Relaxed structures from a DFT study of Si substituting for W at the (112)[1-10] symmetric tilt grain boundary in C11b WSi2

They can include metastable forms and reference structures, such as a clean host or a free molecule. Learned potentials proposed many of the starting structures, and made any amorphous part.

A slab (Si113W55), relaxed in r2SCAN with the first 20 atoms held:
168
Lattice="9.0838 0 0 4.5419 9.0292 0 0 0 40.47" pbc="T T F"
Si 5.676 2.762 17.906
Si 10.218 2.762 17.906
Si 5.676 7.276 17.906
Si 10.218 7.276 17.906
Si 3.405 4.038 18.129
Si 7.947 4.038 18.129
Si 7.947 8.552 18.129
Si 12.489 8.552 18.129
W 1.134 0.542 19.252
W 5.676 0.542 19.252
W 5.676 5.057 19.252
W 10.218 5.057 19.252
Si 3.405 4.036 20.371
Si 7.947 4.036 20.371
Si 7.947 8.551 20.371
Si 12.489 8.551 20.371
Si 5.676 2.761 20.596
Si 10.218 2.761 20.596
Si 5.676 7.275 20.596
Si 10.218 7.275 20.596
Si 10.673 5.058 6.23
Si 7.944 2.159 6.534
Si 3.411 2.046 6.588
Si 3.507 6.402 6.593
Si 7.933 6.632 6.57
W 10.211 2.874 7.33
W 5.675 2.799 7.371
W 5.684 7.345 7.385
W 10.225 7.311 7.409
Si 3.448 4.054 7.863
Si 7.978 8.539 7.944
Si 12.48 8.486 7.914
Si 7.918 4.021 7.954
Si 1.118 0.601 8.472
Si 5.707 0.607 8.487
Si 5.686 5.124 8.501
Si 10.184 5.107 8.632
W 3.389 1.739 9.254
W 7.963 1.745 9.253
W 3.393 6.257 9.261
W 7.956 6.252 9.256
Si 5.669 2.847 9.882
Si 10.223 2.848 9.879
Si 5.678 7.378 9.88
Si 10.22 7.382 9.907
Si 3.406 3.995 10.517
Si 7.939 3.988 10.536
Si 7.943 8.525 10.525
Si 12.492 8.524 10.517
W 1.133 0.599 11.217
W 5.678 0.609 11.209
W 5.676 5.121 11.2
W 10.219 5.12 11.225
Si 3.404 1.724 11.843
Si 7.949 1.727 11.837
Si 3.407 6.243 11.848
Si 7.945 6.245 11.844
Si 5.675 2.864 12.528
Si 10.218 2.862 12.526
Si 5.676 7.381 12.526
Si 10.218 7.38 12.536
W 3.406 3.992 13.148
W 12.486 8.506 13.149
W 7.946 3.993 13.15
W 7.95 8.505 13.15
Si 1.134 0.594 13.811
Si 5.676 0.594 13.813
Si 5.676 5.107 13.813
Si 10.217 5.106 13.825
Si 3.405 1.728 14.492
Si 7.947 1.728 14.491
Si 3.405 6.244 14.491
Si 7.947 6.244 14.492
W 5.676 7.368 15.149
W 5.676 2.853 15.15
W 10.218 2.852 15.151
W 10.218 7.367 15.156
Si 3.405 3.988 15.691
Si 7.947 3.988 15.691
Si 7.947 8.503 15.691
Si 12.489 8.503 15.691
Si 1.134 0.585 16.481
Si 5.676 0.586 16.481
Si 5.676 5.101 16.48
Si 10.218 5.101 16.483
W 3.405 1.722 17.039
W 7.947 1.722 17.039
W 3.406 6.237 17.039
W 7.946 6.237 17.039
W 3.405 1.721 21.462
W 7.947 1.721 21.464
W 3.405 6.236 21.465
W 7.947 6.236 21.463
Si 1.134 0.584 22.018
Si 5.676 0.584 22.018
Si 5.676 5.098 22.018
Si 10.218 5.098 22.018
Si 3.405 3.987 22.81
Si 7.947 3.985 22.808
Si 7.947 8.501 22.807
Si 12.489 8.5 22.809
W 5.676 2.85 23.351
W 10.217 2.85 23.35
W 5.676 7.365 23.35
W 10.217 7.365 23.35
Si 3.405 1.729 24.007
Si 7.947 1.728 24.012
Si 3.405 6.245 24.014
Si 7.947 6.243 24.009
Si 1.133 0.59 24.684
Si 5.676 0.59 24.684
Si 5.675 5.106 24.682
Si 10.218 5.106 24.682
W 3.405 3.992 25.354
W 7.947 3.99 25.354
W 7.946 8.503 25.351
W 12.488 8.503 25.355
Si 5.674 2.868 25.973
Si 10.218 2.868 25.973
Si 5.673 7.384 25.977
Si 10.219 7.384 25.977
Si 3.404 1.728 26.646
Si 7.946 1.73 26.668
Si 3.404 6.242 26.668
Si 7.946 6.244 26.652
W 1.122 0.606 27.288
W 5.687 0.606 27.289
W 5.674 5.127 27.29
W 10.219 5.127 27.29
Si 3.405 4.008 27.98
Si 7.946 4 27.953
Si 7.946 8.518 27.953
Si 12.488 8.519 27.969
Si 5.665 2.862 28.609
Si 10.228 2.863 28.609
Si 5.674 7.378 28.622
Si 10.218 7.378 28.622
W 3.405 1.725 29.213
W 7.946 6.253 29.247
W 7.946 1.755 29.288
W 3.405 6.256 29.302
Si 1.131 0.61 29.933
Si 5.678 0.61 29.933
Si 5.679 5.141 29.921
Si 10.215 5.141 29.921
Si 7.947 4.002 30.577
Si 7.946 8.502 30.571
Si 12.488 8.516 30.617
Si 3.405 3.988 30.652
W 5.629 2.872 31.189
W 10.265 2.872 31.189
W 5.669 7.386 31.2
W 10.224 7.386 31.2
Si 3.405 1.712 31.803
Si 7.947 1.784 32.023
Si 3.405 6.264 32.049
Si 7.946 6.288 31.953
Si 5.645 5.085 32.471
Si 10.25 5.085 32.471
Si 1.166 0.69 32.558
Si 5.644 0.69 32.56
W 7.947 4.032 33.064
W 7.946 8.48 33.074
W 12.489 8.507 33.103
Si 5.845 3.031 33.806
Si 10.053 3.038 33.807
Si 5.678 7.835 33.934
Si 10.215 7.832 33.932
